Relaxed point defects in In2O3 (Ia-3)

Each is one defect in a periodic cell, named by the atoms that it adds and removes. Nearby atoms may have rearranged, and its site needn't be the most stable one. Unless it was free, the lattice is the bulk crystal's, which may come from another functional.

One interstitial Br atom (BrIn32O48, charge -1), loosely relaxed in r2SCAN:
81
Lattice="0 0 -10.1578 0 10.1578 0 10.1578 0 0" pbc="T T T"
In 7.639 7.2 -10.155
In 5.129 10.106 -10.107
O 6.371 3.59 -9.318
O 8.831 8.769 -9.275
O 3.684 1.317 -9.206
O 8.57 5.568 -9.208
O 1.386 6.461 -9.216
O 9.212 1.439 -8.86
O 0.984 3.651 -8.851
O 1.485 9.321 -8.86
O 5.957 6.405 -8.769
O 4.153 8.711 -8.768
O 6.466 0.923 -8.711
O 3.705 4.081 -8.735
In 5.059 2.499 -7.987
In 0.263 7.822 -7.994
In 7.233 4.816 -7.815
In 2.929 0.034 -7.593
In 2.17 5.085 -7.639
In 8.034 10.157 -7.597
In 0.009 2.546 -7.292
In 5.08 7.596 -7.201
Br 8.298 6.938 -6.948
O 8.803 4.044 -6.559
O 9.651 9.194 -6.646
O 1.427 1.088 -6.524
O 6.016 3.687 -6.459
O 3.666 6.022 -6.513
O 4.142 1.469 -6.404
O 1.034 6.56 -6.432
O 6.467 9.276 -6.406
O 1.397 3.798 -6.051
O 8.723 1.412 -6.024
O 3.639 8.859 -6.023
O 6.039 6.652 -5.581
In 5.073 0.054 -5.068
In 2.538 2.259 -5.102
In 7.597 2.907 -5.085
In 10.088 5.147 -5.148
In 2.533 7.292 -5.068
In 0.032 0.116 -5.044
In 4.964 5.046 -5.045
In 7.422 7.999 -4.822
O 6.501 1.37 -4.081
O 3.612 3.743 -4.077
O 1.428 8.852 -4.092
O 8.678 6.433 -4.046
O 9.185 3.682 -3.799
O 3.728 1.007 -3.651
O 1.002 1.466 -3.742
O 6.384 4.092 -3.65
O 1.28 6.052 -3.682
O 8.776 9.218 -3.688
O 3.988 6.524 -3.65
O 5.92 8.858 -3.593
In 5.077 2.54 -2.852
In 10.151 7.639 -2.908
In 2.226 0 -2.539
In 7.249 0.016 -2.5
In 2.818 5.101 -2.541
In 7.945 5.069 -2.547
In 10.134 2.541 -2.26
In 5.045 7.593 -2.151
O 8.832 0.935 -1.47
O 1.335 4.077 -1.464
O 4.07 3.65 -1.351
O 6.376 6.022 -1.441
O 9.214 6.515 -1.412
O 0.998 8.735 -1.37
O 3.761 9.203 -1.393
O 6.031 1.391 -1.318
O 8.712 3.648 -1.093
O 1.428 1.35 -1.007
O 3.609 6.404 -0.936
O 6.526 8.768 -0.922
In 0.009 0.005 -0.056
In 0.031 5.047 -0.113
In 7.642 2.15 -0.034
In 2.536 2.853 -0.001
In 5.022 5.068 -0.007
In 2.577 7.986 -0.017

One interstitial Br atom (BrIn32O48, charge +1), loosely relaxed in r2SCAN:
81
Lattice="0 0 -10.1578 0 10.1578 0 10.1578 0 0" pbc="T T T"
O 3.722 1.362 -9.257
O 1.459 6.373 -9.252
O 6.509 3.733 -9.21
O 8.771 8.802 -9.228
O 4.197 8.699 -8.87
O 1.469 9.174 -8.89
O 9.168 1.409 -8.822
O 0.961 3.653 -8.846
O 8.79 5.98 -8.808
O 6.051 6.498 -8.832
O 6.433 0.958 -8.75
O 3.742 4.111 -8.743
In 0.001 7.47 -8.131
In 5.107 2.557 -7.994
In 3.062 10.144 -7.752
In 2.203 5.069 -7.627
In 7.245 5.093 -7.64
In 7.916 10.11 -7.642
In 10.086 2.617 -7.318
In 5.07 7.6 -7.282
O 1.521 1.143 -6.767
Br 0.41 9.672 -6.578
O 4.168 1.433 -6.45
O 8.783 4.145 -6.517
O 3.702 6.079 -6.519
O 0.956 6.495 -6.472
O 8.967 8.368 -6.53
O 6.397 9.186 -6.488
O 6.008 3.688 -6.44
O 1.395 3.731 -6.062
O 6.457 6.399 -6.055
O 3.635 8.849 -6.083
O 8.648 1.399 -5.989
In 5.075 0.012 -5.087
In 2.604 2.236 -5.135
In 7.536 2.96 -5.087
In 5.022 5.106 -5.1
In 10.141 5.093 -5.1
In 2.48 7.351 -5.097
In 7.52 7.884 -5.027
In 9.746 0.406 -4.396
O 6.51 1.347 -4.091
O 3.649 3.76 -4.128
O 8.717 6.398 -4.096
O 1.38 8.867 -3.991
O 9.171 3.631 -3.751
O 4.072 6.538 -3.769
O 3.74 0.996 -3.679
O 1.06 1.589 -3.711
O 6.382 4.144 -3.662
O 1.331 6.046 -3.696
O 5.989 8.74 -3.737
O 8.678 9.092 -3.554
In 5.072 2.562 -2.887
In 0.028 7.584 -2.867
In 2.882 5.1 -2.574
In 2.244 0.002 -2.521
In 7.165 0.002 -2.488
In 7.948 5.072 -2.549
In 5.064 7.595 -2.214
In 0.027 2.636 -2.142
O 8.853 0.969 -1.529
O 4.105 3.667 -1.362
O 1.364 4.147 -1.433
O 6.415 6.046 -1.444
O 9.191 6.489 -1.354
O 3.775 9.193 -1.445
O 6.049 1.453 -1.331
O 0.966 8.728 -1.344
O 1.435 1.365 -0.984
O 8.722 3.738 -0.974
O 3.665 6.408 -0.998
O 6.502 8.802 -0.969
In 2.571 7.942 -0.061
In 0.026 0 -0.032
In 7.629 2.195 -0.012
In 2.558 2.897 -0.009
In 0.005 5.062 -0.036
In 5.081 5.075 -0.018
In 7.613 7.26 -0.03
In 5.109 10.152 -0.027

One interstitial Br atom (BrIn32O48, charge +3), loosely relaxed in r2SCAN:
81
Lattice="0 0 -10.1578 0 10.1578 0 10.1578 0 0" pbc="T T T"
In 5.127 0.022 -10.142
In 2.623 2.997 -10.114
In 0.022 5.128 -10.141
In 5.074 5.071 -10.145
In 7.486 7.144 -10.01
Br 0.648 0.651 -9.514
O 3.678 1.364 -9.184
O 6.519 3.756 -9.189
O 1.415 6.498 -9.16
O 8.69 8.762 -9.112
O 9.217 1.506 -8.777
O 0.981 3.678 -8.801
O 4.129 8.759 -8.81
O 6.496 1.002 -8.749
O 3.766 4.144 -8.689
O 8.804 6.014 -8.707
O 5.974 6.456 -8.749
O 1.385 9.22 -8.663
In 5.112 2.565 -7.944
In 10.104 7.579 -7.898
In 7.941 0.004 -7.555
In 2.22 5.113 -7.598
In 7.264 5.061 -7.571
In 2.996 0.049 -7.543
In 0.05 2.622 -7.167
In 5.086 7.627 -7.234
O 1.364 0.98 -6.484
O 8.832 4.13 -6.484
O 3.76 6.061 -6.494
O 6.426 9.191 -6.476
O 4.144 1.473 -6.398
O 6.062 3.668 -6.404
O 0.975 6.52 -6.406
O 9.187 8.755 -6.347
O 8.761 1.353 -6.033
O 1.475 3.765 -6.021
O 6.53 6.432 -6.021
O 3.68 8.831 -6.034
In 5.074 0.019 -5.092
In 2.567 2.219 -5.051
In 7.628 2.93 -5.078
In 0.02 5.072 -5.092
In 5.095 5.094 -5.07
In 2.595 7.263 -5.101
In 0.022 0.021 -5.035
In 7.619 7.954 -5.037
O 6.458 1.414 -4.189
O 1.457 8.803 -4.151
O 3.671 3.759 -4.102
O 8.769 6.428 -4.096
O 1.005 1.414 -3.665
O 9.194 3.688 -3.739
O 1.415 5.975 -3.707
O 4.145 6.528 -3.73
O 6.069 8.768 -3.735
O 3.759 0.974 -3.645
O 6.435 4.143 -3.635
O 8.887 9.199 -3.409
In 0.153 7.487 -3.021
In 5.063 2.592 -2.901
In 7.144 0.152 -2.676
In 2.267 10.103 -2.586
In 2.931 5.085 -2.537
In 7.956 5.126 -2.544
In 0.004 2.609 -2.222
In 5.128 7.62 -2.207
O 8.762 1.051 -1.472
O 6.014 1.456 -1.36
O 1.355 4.13 -1.403
O 6.431 6.066 -1.395
O 1.054 8.69 -1.402
O 3.817 9.188 -1.408
O 4.13 3.679 -1.333
O 9.199 6.756 -1.277
O 8.756 3.816 -0.976
O 3.689 6.425 -0.971
O 6.751 8.883 -0.966
In 9.209 9.205 -0.957
O 1.5 1.384 -0.942
In 7.579 2.265 -0.059
In 2.61 7.94 -0.003

One interstitial Br atom (BrIn32O48, atomic moments summing to 0.9 μB), loosely relaxed in r2SCAN:
81
Lattice="0 0 -10.1578 0 10.1578 0 10.1578 0 0" pbc="T T T"
In 2.52 2.88 -10.153
In 7.616 7.244 -10.148
In 5.105 10.133 -10.135
O 6.344 3.616 -9.259
O 3.658 1.33 -9.217
O 8.448 5.464 -9.177
O 1.377 6.516 -9.178
O 8.851 8.809 -9.243
O 9.189 1.444 -8.85
O 1.484 9.406 -8.872
O 0.962 3.697 -8.829
O 5.949 6.441 -8.798
O 4.126 8.722 -8.788
O 6.44 0.928 -8.72
O 3.697 4.107 -8.727
In 5.021 2.478 -7.993
In 0.4 7.982 -7.881
In 2.945 0.047 -7.59
In 8.006 0.008 -7.622
In 7.015 4.844 -7.638
In 2.181 5.11 -7.619
In 10.13 2.568 -7.294
Br 8.516 6.789 -7.273
In 5.067 7.587 -7.228
O 1.358 1.018 -6.519
O 8.73 4.05 -6.516
O 3.706 6.025 -6.483
O 6.46 9.188 -6.475
O 4.11 1.43 -6.404
O 5.931 3.559 -6.374
O 1.084 6.601 -6.394
O 9.374 8.99 -6.392
O 1.379 3.781 -6.06
O 8.718 1.386 -6.041
O 3.662 8.834 -6.035
O 6.293 6.416 -5.862
In 5.089 0.015 -5.068
In 2.527 2.236 -5.099
In 10.106 5.137 -5.138
In 0.004 0.127 -4.998
In 7.6 2.881 -5.048
In 4.996 5.048 -5.018
In 2.566 7.304 -5.024
In 7.565 7.987 -5.011
O 6.498 1.337 -4.088
O 3.606 3.733 -4.079
O 8.711 6.453 -4.1
O 1.436 8.868 -4.094
O 9.187 3.699 -3.768
O 3.735 0.985 -3.67
O 0.998 1.492 -3.728
O 1.305 6.06 -3.662
O 4.065 6.512 -3.683
O 6.013 8.758 -3.697
O 6.392 4.088 -3.626
O 8.797 9.212 -3.642
In 5.06 2.527 -2.858
In 0.004 7.649 -2.901
In 2.224 0.029 -2.538
In 7.253 0.001 -2.519
In 2.841 5.09 -2.542
In 7.947 5.094 -2.548
In 10.145 2.582 -2.226
In 5.081 7.607 -2.179
O 8.808 0.994 -1.475
O 1.338 4.119 -1.434
O 6.394 6.042 -1.431
O 9.2 6.536 -1.37
O 0.994 8.753 -1.364
O 3.773 9.205 -1.431
O 6.032 1.404 -1.327
O 4.068 3.65 -1.349
O 1.419 1.377 -1.007
O 8.719 3.718 -1.036
O 3.618 6.42 -0.965
O 6.523 8.795 -0.939
In 10.142 0.043 -0.087
In 0.046 5.101 -0.072
In 7.616 2.2 -0.023
In 5.027 5.067 -0.029
In 2.577 8 -0.044

One interstitial Br atom (BrIn32O48, charge +2, atomic moments summing to 0.9 μB), loosely relaxed in r2SCAN:
81
Lattice="0 0 -10.1578 0 10.1578 0 10.1578 0 0" pbc="T T T"
O 3.677 1.351 -9.221
O 6.52 3.739 -9.232
O 1.462 6.4 -9.244
O 8.753 8.815 -9.231
O 9.182 1.403 -8.885
O 0.962 3.655 -8.855
O 4.133 8.706 -8.859
O 6.421 0.971 -8.781
O 3.745 4.116 -8.757
O 8.81 6.024 -8.799
O 6.047 6.512 -8.848
O 1.369 9.192 -8.784
In 0.026 7.532 -8.099
In 5.086 2.55 -8.019
In 7.249 5.121 -7.677
In 2.994 10.139 -7.702
In 7.915 10.124 -7.69
In 2.203 5.069 -7.648
In 10.105 2.596 -7.35
In 5.079 7.614 -7.301
O 1.469 1.07 -6.607
O 8.787 4.164 -6.55
O 5.96 3.732 -6.5
O 3.723 6.061 -6.548
O 0.962 6.49 -6.47
O 9.052 8.458 -6.477
O 6.439 9.182 -6.497
O 4.161 1.432 -6.44
O 8.607 1.442 -6.163
O 1.401 3.707 -6.085
O 6.476 6.412 -6.062
O 3.662 8.831 -6.077
Br 0.458 9.61 -6.076
In 7.468 3.039 -5.219
In 5.104 0.006 -5.103
In 2.596 2.231 -5.099
In 5.028 5.112 -5.113
In 10.156 5.059 -5.118
In 2.549 7.251 -5.124
In 7.533 7.889 -5.017
In 9.258 0.886 -4.229
O 6.714 1.302 -4.117
O 3.671 3.747 -4.126
O 8.727 6.355 -4.111
O 1.517 8.745 -4.018
O 9.169 3.44 -3.82
O 4.097 6.508 -3.764
O 3.796 0.998 -3.679
O 1.026 1.501 -3.706
O 6.398 4.126 -3.693
O 1.328 5.996 -3.698
O 5.985 8.727 -3.726
O 8.718 9.125 -3.608
In 5.109 2.557 -2.888
In 0.02 7.586 -2.907
In 2.232 0.02 -2.554
In 7.951 5.049 -2.555
In 2.906 5.09 -2.568
In 7.137 10.049 -2.424
In 5.039 7.586 -2.196
In 0.121 2.667 -2.1
O 8.87 0.975 -1.651
O 6.42 6.034 -1.461
O 6.053 1.419 -1.352
O 4.129 3.654 -1.366
O 1.397 4.179 -1.4
O 9.191 6.493 -1.378
O 0.97 8.741 -1.375
O 3.745 9.202 -1.447
O 1.454 1.36 -0.97
O 8.753 3.741 -1.001
O 3.654 6.412 -0.992
O 6.45 8.766 -0.915
In 0.019 10.157 -0.056
In 7.622 2.208 -0.046
In 2.576 2.904 -0.004
In 0.013 5.1 -0.027
In 5.08 5.082 -0.024
In 7.621 7.245 -0.034
In 2.55 7.959 -0.045
In 5.058 10.157 -0.01
